Relaxed structures from a DFT study of an O vacancy near the interface of HfO2/SiO2 on Si(001)

They can include metastable forms and reference structures, such as a clean host or a free molecule. Learned potentials proposed many of the starting structures, and made any amorphous part.

A periodic cell (H4Hf33O129Si122, charge +2), relaxed in r2SCAN:
288
Lattice="10.8885 0 0 0 10.8885 0 1.0762 -0.3654 37.9438" pbc="T T T"
O 2.85 2.724 0.053
O 8.317 8.092 0.132
Si 4.029 3.85 0.243
Si 9.453 9.254 0.265
Si 1.603 1.722 0.394
Si 2.001 7.044 0.385
Si 4.097 9.373 0.38
Si 7.2 6.956 0.473
Si 7.512 1.79 0.575
Si 9.181 3.57 0.577
Si 0.24 8.146 1.537
Si 2.835 0.045 1.584
Si 5.669 2.785 1.624
Si 8.486 0.011 1.709
Si 3.039 5.454 1.7
Si 5.634 8.191 1.708
Si 0.111 2.765 1.818
Si 8.316 5.381 1.771
Si 4.271 1.381 2.95
Si 1.564 4.156 3.047
Si 9.782 6.792 2.982
Si 1.535 9.538 2.978
Si 7.029 9.567 3.026
Si 6.927 4.107 3.131
Si 4.352 6.804 3.104
Si 9.795 1.299 3.17
Si 5.632 0.034 4.358
Si 2.932 2.742 4.353
Si 8.355 2.712 4.411
Si 0.221 5.494 4.418
Si 2.92 8.194 4.359
Si 8.405 8.17 4.35
Si 0.267 -0.042 4.474
Si 5.655 5.473 4.512
Si 4.288 9.552 5.739
Si 1.613 1.382 5.77
Si 6.986 1.373 5.754
Si 4.256 4.09 5.776
Si 9.736 4.1 5.75
Si 7.062 6.845 5.787
Si 1.574 6.856 5.757
Si 9.739 9.509 5.77
Si 2.959 0.03 7.139
Si 8.369 0.013 7.087
Si 0.22 2.743 7.108
Si 5.644 2.742 7.113
Si 2.919 5.487 7.108
Si 8.402 5.463 7.143
Si 0.212 8.175 7.138
Si 5.668 8.206 7.114
Si 4.322 1.394 8.503
Si 9.722 1.379 8.451
Si 1.569 4.135 8.464
Si 7.003 4.099 8.474
Si 4.299 6.827 8.469
Si 9.752 6.827 8.515
Si 1.576 9.545 8.478
Si 7.035 9.566 8.477
Si 5.704 0.04 9.847
Si 11.065 0.003 9.806
Si 8.354 2.729 9.827
Si 2.963 2.808 9.811
Si 5.655 5.468 9.838
Si 2.959 8.2 9.838
Si 11.113 5.468 9.859
Si 8.375 8.203 9.853
Si 1.569 1.408 11.049
Si 4.321 4.132 11.25
Si 9.693 4.115 11.162
Si 1.595 6.844 11.203
Si 6.993 6.847 11.197
Si 4.364 9.553 11.182
Si 9.714 9.565 11.244
Si 7.033 1.381 11.262
Si 2.984 0.12 12.373
Si 11.067 2.692 12.404
Si 8.358 5.503 12.539
Si 5.685 2.757 12.628
Si 2.976 5.541 12.596
Si 5.686 8.197 12.627
Si 11.12 8.207 12.556
Si 8.338 -0.008 12.675
Si 1.529 4.073 13.695
Si 1.684 9.644 13.714
Si 4.288 1.349 13.911
Si 9.786 1.373 13.901
Si 9.739 6.857 13.915
Si 7.031 4.16 13.977
Si 4.263 6.93 14.063
Si 7.009 9.518 14.135
Si 2.625 2.548 15.043
Si 0.564 0.233 15.111
Si 10.941 5.225 15.053
Si 8.734 3.03 15.153
Si 3.296 8.818 15.192
Si 5.106 10.44 15.219
Si 5.886 5.77 15.303
Si 8.238 7.886 15.44
O 1.579 1.419 15.621
O 9.847 4.134 15.685
O 7.068 6.797 15.772
H 0.826 5.858 16.149
O 3.069 3.39 16.377
O 8.137 2.29 16.493
O 11.153 10.264 16.493
H 5.371 -0.025 16.627
O 5.241 5.322 16.741
O 2.511 8.733 16.676
O 8.891 8.142 16.954
Si 1.255 9.407 17.456
Si 2.597 3.462 17.91
Si 7.921 2.736 18.017
O 6.479 3.466 18.139
O 1.093 4.09 18.064
O 10.009 5.972 18.054
Si 5.351 4.625 18.171
Si 9.797 7.57 18.165
O 11.247 8.269 18.177
O 2.6 1.974 18.524
O 9.262 3.526 18.502
O 3.837 4.236 18.649
Si 10.523 4.551 18.636
O 1.828 10.342 18.653
O 7.748 1.438 18.949
O 5.941 5.599 19.348
Si 1.971 0.838 19.441
O 9.086 7.874 19.643
O 11.392 1.411 19.95
O 6.764 10.15 20.013
O 10.756 4.726 20.237
Si 7.597 0.631 20.306
O 9.127 0.329 20.832
O 2.879 0.609 20.767
Si 6.402 5.225 20.85
O 7.856 4.587 21.139
Si 10.46 1.129 21.215
Si 9.281 8.073 21.227
Hf 6.069 8.805 21.23
O 5.309 4.195 21.521
O 6.381 6.714 21.546
O 6.95 1.419 21.574
O 10.396 9.06 21.723
Hf 9.746 4.559 21.837
O 3.335 5.851 21.872
O 4.2 8.381 22.025
O 7.907 8.591 22.036
O 9.392 6.654 22.07
O 10.057 2.463 22.153
O 2.899 3.201 22.301
Si 3.953 4.423 22.322
O 1.607 7.772 22.311
O 11.383 0.409 22.378
Si 3.087 7.305 22.514
O 5.785 10.162 22.636
Hf 2.699 1.053 22.659
O 11.305 4.944 23.2
Hf 7.643 6.813 23.34
Hf 0.704 9.293 23.258
Hf 6.601 1.009 23.456
O 2.603 10.041 23.514
O 6.444 5.263 23.789
O 1.496 1.996 23.937
O 8.867 4.985 23.939
O 4.296 1.029 23.967
O 3.901 4.602 24.006
Hf 4.566 9.4 24.097
Hf 10.388 1.661 24.195
O 5.979 2.729 24.156
Hf 1.824 3.981 24.239
O 3.447 7.362 24.188
O 5.98 7.816 24.235
O 8.337 1.938 24.301
Hf 10.474 6.106 24.808
O 8.84 7.531 24.821
O 11.486 7.949 24.827
O 10.622 10.643 24.77
Hf 7.473 3.845 24.931
Hf 5.099 6.089 25.055
O 6.225 10.562 25.104
O 10.942 3.273 25.38
O 1.478 5.652 25.517
Hf 4.464 2.481 25.556
O 2.681 3.156 25.959
O 5.546 4.143 26.073
Hf 2.239 7.484 26.1
O 3.809 9.243 26.084
O 6.888 6.128 26.261
O 9.796 5.904 26.641
O 3.884 6.304 26.627
O 8.535 9.753 26.686
Hf 8.356 7.553 26.813
Hf 10.491 10.327 26.819
O 1.678 0.818 26.889
O 10.012 1.399 26.949
O 7.874 3.548 26.88
O 4.72 1.118 27.041
Hf 6.59 10.382 27.027
O 1.37 9.18 27.051
Hf 0.949 2.692 27.208
O 6.555 8.44 27.507
Hf 3.112 10.517 27.459
Hf 6.547 4.879 27.898
O 9.998 7.898 28.011
O 1.985 6.956 28.149
O 7.185 1.049 28.166
O 10.321 3.811 28.229
Hf 8.856 2.377 28.308
O 2.181 3.806 28.371
O 4.839 3.722 28.467
Hf 3.34 5.463 28.528
O 8.028 6.127 28.588
Hf 9.945 5.747 28.796
O 5.061 10.121 28.84
O 5.237 6.254 28.948
O 10.546 10.335 28.87
Hf 5.583 2.034 29.076
Hf 11.62 8.461 29.087
O 2.492 9.742 29.25
O 0.921 1.821 29.351
O 7.286 3.42 29.353
Hf 5.78 8.128 29.363
O 3.773 1.386 29.731
O 11.048 6.811 30.131
O 9.214 1.807 30.222
Hf 2.35 2.902 30.216
O 7.412 8.268 30.329
O 2.938 5.058 30.401
Hf 10.845 0.441 30.616
Hf 3.703 10.363 30.625
O 9.532 4.591 30.736
O 4.6 8.593 30.951
O 11.467 9.291 30.975
O 5.813 2.421 31.14
Hf 7.923 3.178 31.388
O 1.959 0.778 31.538
O 1.049 3.607 31.628
Si 7.694 8.36 31.926
O 3.488 3.271 32.048
Si 10.57 4.418 31.961
O 7.026 4.852 32.03
O 2.413 7.151 32.217
O 9.113 7.714 32.217
Hf 11.093 7.768 32.232
O 9.858 0.186 32.334
O 7.476 9.91 32.308
Si 4.833 2.494 32.464
Hf 2.525 5.118 32.489
O 7.705 1.658 32.606
O 11.248 5.709 32.64
O 4.253 0.961 32.699
O 6.471 7.524 32.695
O 3.115 9.747 32.659
O 4.707 5.878 32.938
Si 8.37 0.232 32.955
Si 2.696 0.397 32.972
O 9.721 3.505 33.031
Hf 4.043 7.878 33.004
Si 6.368 5.873 33.069
O 5.431 3.19 33.793
O 11.146 8.705 33.942
O 1.899 0.739 34.278
O 2.444 5.17 34.429
O 7.18 5.787 34.467
O 8.205 0.029 34.558
Si 9.946 3.382 34.72
O 3.393 7.578 34.818
O 11.482 2.834 35.015
O 3.461 2.487 35.237
O 8.736 2.468 35.224
O 9.616 4.875 35.219
O 9.233 7.429 35.214
Si 1.929 1.919 35.426
Si 5.086 2.745 35.362
Si 10.717 8.116 35.389
O 6.156 1.512 35.524
Si 8.467 6.019 35.463
Si 2.413 6.414 35.472
Si 7.771 1.202 35.59
O 11.791 6.942 35.685
O 5.412 3.794 36.555
O 10.8 9.207 36.598
O 1.855 1.234 36.877
O 2.835 5.864 36.923
O 7.851 5.956 36.952
O 8.145 0.755 37.071
H 5.81 9.57 37.1
H 10.712 3.608 37.17
O 4.086 7.872 37.84

A periodic cell (H4Hf33O129Si122), relaxed in r2SCAN:
288
Lattice="10.8885 0 0 0 10.8885 0 1.0762 -0.3654 37.9438" pbc="T T T"
O 2.858 2.723 0.104
Si 4.038 3.849 0.248
O 8.318 8.097 0.174
Si 9.465 9.25 0.262
Si 1.609 1.716 0.406
Si 2.01 7.034 0.367
Si 4.106 9.373 0.39
Si 7.203 6.953 0.477
Si 7.517 1.786 0.576
Si 9.189 3.567 0.589
Si 0.25 8.137 1.531
Si 2.842 0.042 1.595
Si 5.678 2.784 1.632
Si 8.498 0.009 1.71
Si 3.045 5.454 1.701
Si 5.639 8.188 1.717
Si 0.115 2.759 1.831
Si 8.319 5.377 1.779
Si 4.28 1.378 2.955
Si 1.571 4.155 3.049
Si 9.79 6.789 2.982
Si 1.539 9.528 2.979
Si 7.038 9.566 3.028
Si 6.932 4.104 3.14
Si 4.352 6.802 3.109
Si 9.798 1.294 3.178
Si 8.411 8.166 4.349
Si 5.639 0.03 4.361
Si 2.937 2.739 4.355
Si 8.358 2.708 4.416
Si 0.226 5.49 4.419
Si 2.922 8.19 4.364
Si 5.656 5.471 4.516
Si 0.271 10.838 4.475
Si 4.293 9.548 5.74
Si 1.617 1.377 5.769
Si 6.99 1.368 5.758
Si 4.259 4.086 5.779
Si 9.741 4.096 5.752
Si 7.067 6.842 5.787
Si 1.576 6.851 5.76
Si 9.743 9.503 5.772
Si 2.963 0.026 7.138
Si 8.372 0.006 7.088
Si 0.223 2.737 7.108
Si 5.647 2.737 7.114
Si 2.92 5.481 7.11
Si 8.404 5.457 7.141
Si 0.215 8.168 7.139
Si 5.671 8.201 7.114
Si 4.324 1.39 8.502
Si 9.724 1.373 8.451
Si 1.569 4.128 8.466
Si 7.006 4.094 8.473
Si 4.302 6.822 8.468
Si 9.753 6.82 8.514
Si 1.579 9.54 8.476
Si 7.036 9.56 8.478
Si 5.704 0.037 9.846
Si 11.067 -0.004 9.803
Si 8.355 2.722 9.825
Si 2.966 2.802 9.808
Si 5.658 5.462 9.836
Si 2.961 8.195 9.834
Si 11.109 5.46 9.86
Si 8.376 8.195 9.851
Si 1.573 1.4 11.044
Si 4.324 4.125 11.248
Si 9.689 4.105 11.166
Si 1.597 6.838 11.196
Si 6.995 6.839 11.196
Si 4.364 9.549 11.179
Si 9.715 9.557 11.239
Si 7.034 1.377 11.261
Si 2.982 0.112 12.373
Si 11.071 2.681 12.398
Si 8.348 5.489 12.544
Si 11.122 8.199 12.549
Si 5.685 2.752 12.631
Si 2.978 5.537 12.588
Si 5.686 8.194 12.619
Si 8.339 -0.017 12.668
Si 1.534 4.065 13.683
Si 1.68 9.637 13.712
Si 4.287 1.341 13.911
Si 9.791 1.359 13.889
Si 9.742 6.844 13.9
Si 7.014 4.157 13.993
Si 4.259 6.934 14.049
Si 7.011 9.508 14.129
Si 2.626 2.546 15.045
Si 10.949 5.217 15.044
Si 0.559 0.218 15.119
Si 8.733 3.014 15.137
Si 3.29 8.812 15.194
Si 5.108 10.431 15.216
Si 5.859 5.779 15.318
Si 8.248 7.872 15.428
O 1.574 1.413 15.592
O 9.85 4.121 15.64
O 7.069 6.791 15.737
H 0.844 5.846 16.13
O 3.054 3.387 16.371
O 8.157 2.25 16.455
O 11.167 10.257 16.498
H 5.381 -0.03 16.618
O 5.17 5.414 16.749
O 2.506 8.72 16.664
O 8.917 8.122 16.914
Si 1.262 9.397 17.482
Si 2.586 3.432 17.921
Si 7.886 2.732 17.974
O 6.48 3.535 17.957
O 10.02 5.936 17.984
O 1.075 4.048 18.052
Si 5.333 4.655 18.161
Si 9.797 7.53 18.151
O 11.246 8.243 18.156
O 2.627 1.934 18.497
O 9.241 3.497 18.459
O 3.828 4.226 18.629
Si 10.503 4.523 18.641
O 1.863 10.325 18.655
O 7.572 1.444 18.861
O 5.938 5.576 19.349
Si 1.997 0.826 19.47
O 9.044 7.815 19.584
O 11.419 1.405 19.914
O 6.716 10.12 19.965
Si 7.586 0.593 20.216
O 10.723 4.739 20.218
O 9.168 0.26 20.486
O 2.887 0.62 20.796
Si 6.401 5.225 20.87
Si 10.401 1.069 21.122
O 7.849 4.57 21.109
Si 9.27 8.033 21.175
Hf 6.075 8.832 21.28
O 7.066 1.394 21.515
O 5.311 4.179 21.515
O 6.38 6.724 21.534
O 10.448 8.983 21.568
Hf 9.737 4.523 21.859
O 3.398 5.856 21.884
O 9.992 2.435 21.983
O 9.351 6.627 22.018
O 4.197 8.424 22.012
O 7.937 8.596 22.008
O 11.329 0.332 22.285
O 2.918 3.18 22.34
O 1.622 7.715 22.272
Si 3.974 4.41 22.353
Si 3.114 7.315 22.514
Hf 2.545 1.051 22.703
O 5.843 10.212 22.668
O 11.31 4.957 23.152
Hf 11.537 9.195 23.206
Hf 7.048 0.897 23.416
Hf 7.664 6.828 23.354
O 2.517 9.984 23.46
O 1.244 2.049 23.849
O 6.431 5.289 23.773
O 8.851 4.991 23.927
Hf 10.163 1.393 24.005
O 3.923 4.601 24.018
O 3.992 0.943 24.146
Hf 4.534 9.527 24.085
O 6.069 2.549 24.176
Hf 1.803 3.962 24.227
O 3.463 7.4 24.181
O 5.988 7.859 24.218
O 8.44 2.166 24.555
O 8.869 7.482 24.846
O 11.479 7.853 24.784
O 10.693 10.52 24.795
Hf 10.496 5.951 24.895
Hf 7.415 3.868 24.962
Hf 5.093 6.129 25.041
O 6.212 10.637 25.119
Hf 4.499 2.398 25.491
O 10.989 3.651 25.471
O 1.588 5.683 25.498
O 2.688 3.071 25.892
O 5.53 4.149 26.063
Hf 2.235 7.52 26.052
O 3.783 9.291 26.072
O 6.871 6.166 26.276
O 3.909 6.37 26.642
O 9.785 5.934 26.737
O 8.578 9.784 26.689
Hf 8.371 7.571 26.814
Hf 10.553 10.43 26.815
O 1.618 0.834 26.927
O 7.867 3.626 26.941
O 10.022 1.487 26.953
O 1.335 9.189 27.048
Hf 6.655 10.412 27.006
O 4.705 1.139 27.099
Hf 0.912 2.785 27.093
Hf 3.099 10.565 27.438
O 6.569 8.482 27.518
Hf 6.51 4.908 27.896
O 1.942 6.967 28.134
O 9.938 7.893 28.12
O 7.193 1.085 28.161
Hf 8.856 2.438 28.308
O 2.175 3.814 28.332
O 10.326 3.85 28.297
O 4.822 3.747 28.501
Hf 3.307 5.497 28.487
O 7.973 6.143 28.638
Hf 9.898 5.78 28.849
O 5.065 10.147 28.907
O 10.54 10.346 28.893
O 5.19 6.294 28.97
Hf 5.566 2.042 29.053
Hf 11.604 8.471 29.077
O 2.489 9.754 29.224
O 0.899 1.842 29.431
O 7.258 3.43 29.382
Hf 5.784 8.15 29.358
O 3.761 1.405 29.759
O 9.185 1.819 30.246
Hf 2.346 2.928 30.176
O 11.052 6.826 30.184
O 2.896 5.094 30.383
O 7.403 8.29 30.361
Hf 10.838 0.457 30.613
Hf 3.689 10.361 30.602
O 9.512 4.594 30.802
O 4.588 8.583 30.965
O 11.496 9.301 30.985
O 5.82 2.401 31.161
Hf 7.906 3.166 31.372
O 1.973 0.755 31.569
O 1.065 3.628 31.649
Si 7.688 8.385 31.947
O 3.504 3.302 32.03
Si 10.577 4.416 31.995
O 7.036 4.853 32.057
O 2.411 7.164 32.229
Hf 11.094 7.771 32.203
O 9.11 7.75 32.255
O 7.458 9.93 32.348
O 9.858 0.185 32.356
Si 4.831 2.511 32.464
Hf 2.521 5.129 32.453
O 7.715 1.684 32.665
O 11.243 5.717 32.675
O 6.476 7.537 32.729
O 3.159 9.754 32.707
O 4.254 1 32.775
O 4.717 5.883 32.947
Si 8.374 0.248 32.969
Si 2.714 0.397 32.989
Hf 4.053 7.886 32.983
O 9.767 3.492 33.087
Si 6.373 5.882 33.075
O 5.421 3.214 33.807
O 11.177 8.688 33.953
O 1.911 0.741 34.302
O 2.451 5.163 34.421
O 7.188 5.793 34.485
O 8.224 0.035 34.584
Si 9.968 3.384 34.748
O 3.412 7.578 34.828
O 11.497 2.836 35.085
O 3.472 2.49 35.296
O 8.766 2.473 35.292
O 9.627 4.871 35.271
O 9.252 7.425 35.251
Si 1.944 1.912 35.443
Si 5.095 2.756 35.358
Si 2.435 6.408 35.45
Si 10.746 8.102 35.383
O 6.171 1.532 35.546
Si 8.477 6.018 35.468
Si 7.784 1.209 35.597
O 11.817 6.938 35.73
O 5.418 3.794 36.575
O 10.81 9.197 36.607
O 1.87 1.218 36.901
O 2.865 5.854 36.914
O 7.851 5.962 36.965
O 8.131 0.745 37.091
H 5.824 9.575 37.117
H 10.742 3.626 37.201
O 4.095 7.874 37.859

A periodic cell (H4Hf33O129Si122, charge +2), relaxed in HSE06:
288
Lattice="10.8885 0 0 0 10.8885 0 1.0762 -0.3654 37.9438" pbc="T T T"
O 2.849 2.695 0.086
O 8.315 8.071 0.166
Si 4.023 3.821 0.268
Si 9.451 9.23 0.286
Si 1.602 1.695 0.415
Si 1.998 7.029 0.398
Si 4.093 9.356 0.407
Si 7.196 6.939 0.494
Si 7.504 1.769 0.601
Si 9.169 3.543 0.612
Si 2.83 0.024 1.609
Si 5.661 2.761 1.649
Si 0.236 8.123 1.556
Si 8.479 -0.014 1.725
Si 3.031 5.432 1.712
Si 5.628 8.169 1.728
Si 0.106 2.739 1.836
Si 8.307 5.361 1.792
Si 4.264 1.359 2.97
Si 9.778 6.77 2.996
Si 1.528 9.515 2.995
Si 7.024 9.544 3.042
Si 1.557 4.135 3.058
Si 6.919 4.086 3.147
Si 4.345 6.778 3.117
Si 9.789 1.273 3.182
Si 5.627 0.011 4.37
Si 2.925 2.722 4.364
Si 8.349 2.69 4.417
Si 0.215 5.471 4.427
Si 8.4 8.147 4.359
Si 2.915 8.171 4.368
Si 5.647 5.451 4.525
Si 0.26 10.823 4.486
Si 4.283 9.529 5.745
Si 1.606 1.361 5.776
Si 6.981 1.351 5.759
Si 4.249 4.067 5.784
Si 9.73 4.077 5.754
Si 1.568 6.834 5.762
Si 7.057 6.823 5.793
Si 9.733 9.486 5.777
Si 2.954 0.008 7.14
Si 8.364 -0.009 7.088
Si 0.214 2.721 7.109
Si 5.638 2.719 7.114
Si 8.396 5.439 7.143
Si 2.912 5.466 7.11
Si 0.207 8.152 7.14
Si 5.662 8.184 7.116
Si 9.716 1.358 8.449
Si 4.316 1.372 8.501
Si 1.562 4.113 8.461
Si 6.997 4.077 8.471
Si 4.293 6.806 8.466
Si 9.747 6.804 8.512
Si 1.571 9.523 8.474
Si 7.029 9.544 8.474
Si 5.699 0.019 9.841
Si 11.059 -0.02 9.797
Si 8.349 2.707 9.821
Si 2.957 2.788 9.803
Si 5.65 5.446 9.829
Si 2.954 8.18 9.831
Si 8.37 8.181 9.845
Si 11.108 5.446 9.853
Si 1.563 1.386 11.036
Si 4.316 4.111 11.239
Si 9.687 4.094 11.153
Si 1.591 6.823 11.192
Si 6.987 6.824 11.184
Si 4.361 9.532 11.171
Si 9.709 9.543 11.231
Si 7.029 1.36 11.253
Si 2.98 0.1 12.356
Si 11.061 2.669 12.388
Si 8.351 5.482 12.523
Si 11.114 8.185 12.539
Si 5.679 2.737 12.614
Si 2.974 5.522 12.579
Si 5.683 8.176 12.61
Si 8.335 -0.031 12.659
Si 1.526 4.052 13.67
Si 1.68 9.623 13.692
Si 4.283 1.328 13.891
Si 9.781 1.349 13.883
Si 9.732 6.836 13.893
Si 7.024 4.141 13.96
Si 4.263 6.912 14.042
Si 7.007 9.492 14.114
Si 2.621 2.529 15.02
Si 10.931 5.199 15.023
Si 0.564 0.213 15.086
Si 8.726 3.006 15.132
Si 3.297 8.799 15.163
Si 5.105 10.417 15.188
Si 5.885 5.756 15.285
Si 8.237 7.865 15.423
O 1.573 1.402 15.585
O 9.837 4.111 15.646
O 7.066 6.782 15.749
H 0.81 5.826 16.124
O 3.054 3.366 16.358
O 8.137 2.273 16.478
O 11.166 10.252 16.472
H 5.371 -0.054 16.596
O 2.518 8.719 16.649
O 5.24 5.314 16.724
O 8.894 8.12 16.936
Si 1.267 9.394 17.432
Si 2.593 3.445 17.891
Si 7.922 2.728 17.997
O 10.022 5.965 18.043
O 6.486 3.465 18.11
O 1.095 4.083 18.055
Si 5.35 4.614 18.15
Si 9.806 7.561 18.146
O 11.253 8.261 18.149
O 2.59 1.962 18.512
O 9.262 3.521 18.474
O 3.839 4.215 18.62
Si 10.525 4.541 18.62
O 1.845 10.325 18.629
O 7.737 1.445 18.946
O 5.93 5.579 19.337
Si 1.971 0.818 19.422
O 9.107 7.869 19.628
O 11.386 1.371 19.927
O 6.746 10.149 20.001
O 10.742 4.707 20.221
Si 7.585 0.625 20.294
O 9.117 0.317 20.808
O 2.872 0.6 20.75
Si 6.386 5.22 20.841
O 7.839 4.591 21.142
Si 10.451 1.11 21.19
Si 9.279 8.06 21.213
Hf 6.059 8.8 21.218
O 5.296 4.196 21.519
O 6.359 6.708 21.533
O 6.946 1.399 21.572
O 10.381 9.044 21.738
Hf 9.736 4.55 21.821
O 3.323 5.849 21.874
O 4.197 8.377 22.023
O 7.897 8.567 22.006
O 10.051 2.448 22.118
O 9.384 6.64 22.055
O 2.895 3.202 22.295
Si 3.943 4.423 22.32
O 1.609 7.778 22.302
O 11.365 0.4 22.366
Si 3.083 7.305 22.51
Hf 2.704 1.051 22.641
O 5.792 10.142 22.64
O 11.282 4.921 23.197
Hf 7.631 6.798 23.323
Hf 0.703 9.29 23.255
Hf 6.593 0.997 23.453
O 2.603 10.044 23.5
O 6.44 5.253 23.799
O 4.301 1.035 23.944
O 1.493 1.991 23.905
O 8.856 4.975 23.926
O 3.894 4.595 24.001
Hf 4.563 9.384 24.094
Hf 10.389 1.653 24.153
O 5.987 2.712 24.179
Hf 1.814 3.971 24.235
O 3.439 7.357 24.181
O 5.969 7.799 24.227
O 8.338 1.932 24.289
O 10.624 -0.237 24.768
Hf 10.459 6.101 24.794
O 8.821 7.51 24.81
O 11.477 7.941 24.815
Hf 7.471 3.838 24.936
Hf 5.092 6.078 25.058
O 6.212 10.558 25.111
O 10.943 3.235 25.37
O 1.459 5.642 25.499
Hf 4.46 2.474 25.554
O 2.668 3.134 25.944
O 5.536 4.139 26.077
Hf 2.224 7.47 26.095
O 3.786 9.227 26.071
O 6.867 6.133 26.272
O 9.786 5.903 26.631
O 3.859 6.288 26.618
O 8.548 9.747 26.685
Hf 8.356 7.542 26.812
Hf 10.505 10.345 26.823
O 1.658 0.797 26.902
O 7.859 3.549 26.889
O 4.698 1.112 27.04
O 10.009 1.4 26.992
Hf 6.61 10.381 27.03
O 1.359 9.165 27.051
Hf 0.939 2.678 27.21
O 6.572 8.449 27.524
Hf 3.11 10.501 27.453
Hf 6.539 4.881 27.901
O 9.991 7.867 28.025
O 1.969 6.939 28.14
O 7.171 1.057 28.17
O 10.32 3.813 28.229
Hf 8.848 2.389 28.324
O 2.188 3.782 28.368
O 4.843 3.724 28.482
Hf 3.33 5.452 28.525
O 8.024 6.119 28.585
Hf 9.943 5.752 28.797
O 5.047 10.108 28.829
O 5.218 6.266 28.936
O 10.548 10.312 28.874
Hf 5.582 2.039 29.095
Hf 11.616 8.452 29.088
O 2.494 9.729 29.241
O 0.918 1.814 29.371
O 7.279 3.419 29.369
Hf 5.771 8.133 29.368
O 3.78 1.381 29.755
O 11.043 6.808 30.137
O 9.205 1.796 30.225
Hf 2.348 2.899 30.226
O 7.395 8.27 30.346
O 2.92 5.043 30.397
Hf 10.838 0.427 30.617
Hf 3.682 10.358 30.632
O 9.54 4.571 30.76
O 4.601 8.604 30.962
O 11.476 9.281 30.976
O 5.819 2.414 31.161
Hf 7.927 3.174 31.405
O 1.96 0.761 31.551
O 1.06 3.604 31.647
Si 7.693 8.362 31.936
O 3.499 3.276 32.046
Si 10.581 4.408 31.981
O 7.035 4.844 32.059
O 2.426 7.149 32.228
O 9.115 7.725 32.215
Hf 11.092 7.764 32.239
O 9.853 0.169 32.331
O 7.474 9.907 32.327
Si 4.832 2.49 32.477
Hf 2.534 5.121 32.493
O 7.721 1.654 32.618
O 11.258 5.707 32.639
O 4.245 0.963 32.71
O 6.479 7.52 32.711
O 3.124 9.746 32.674
Si 8.374 0.225 32.967
Si 2.697 0.392 32.986
O 4.721 5.883 32.95
Hf 4.053 7.878 33.017
O 9.746 3.501 33.061
Si 6.378 5.873 33.088
O 5.42 3.174 33.813
O 11.139 8.686 33.957
O 1.9 0.737 34.288
O 2.453 5.175 34.432
O 7.185 5.79 34.487
O 8.214 0.024 34.569
Si 9.96 3.371 34.748
O 3.406 7.575 34.828
O 11.491 2.823 35.054
O 8.755 2.449 35.24
O 9.244 7.407 35.238
O 3.466 2.462 35.265
O 9.611 4.856 35.25
Si 5.089 2.723 35.381
Si 10.723 8.099 35.406
O 6.169 1.5 35.531
Si 1.935 1.9 35.45
Si 8.47 6.007 35.487
Si 2.427 6.413 35.478
Si 7.782 1.192 35.604
O 11.807 6.938 35.696
O 5.41 3.76 36.583
O 10.8 9.181 36.622
O 1.865 1.205 36.894
O 2.843 5.863 36.929
O 7.849 5.947 36.971
O 8.144 0.753 37.088
H 5.805 9.555 37.128
H 10.687 3.575 37.201
O 4.08 7.862 37.871
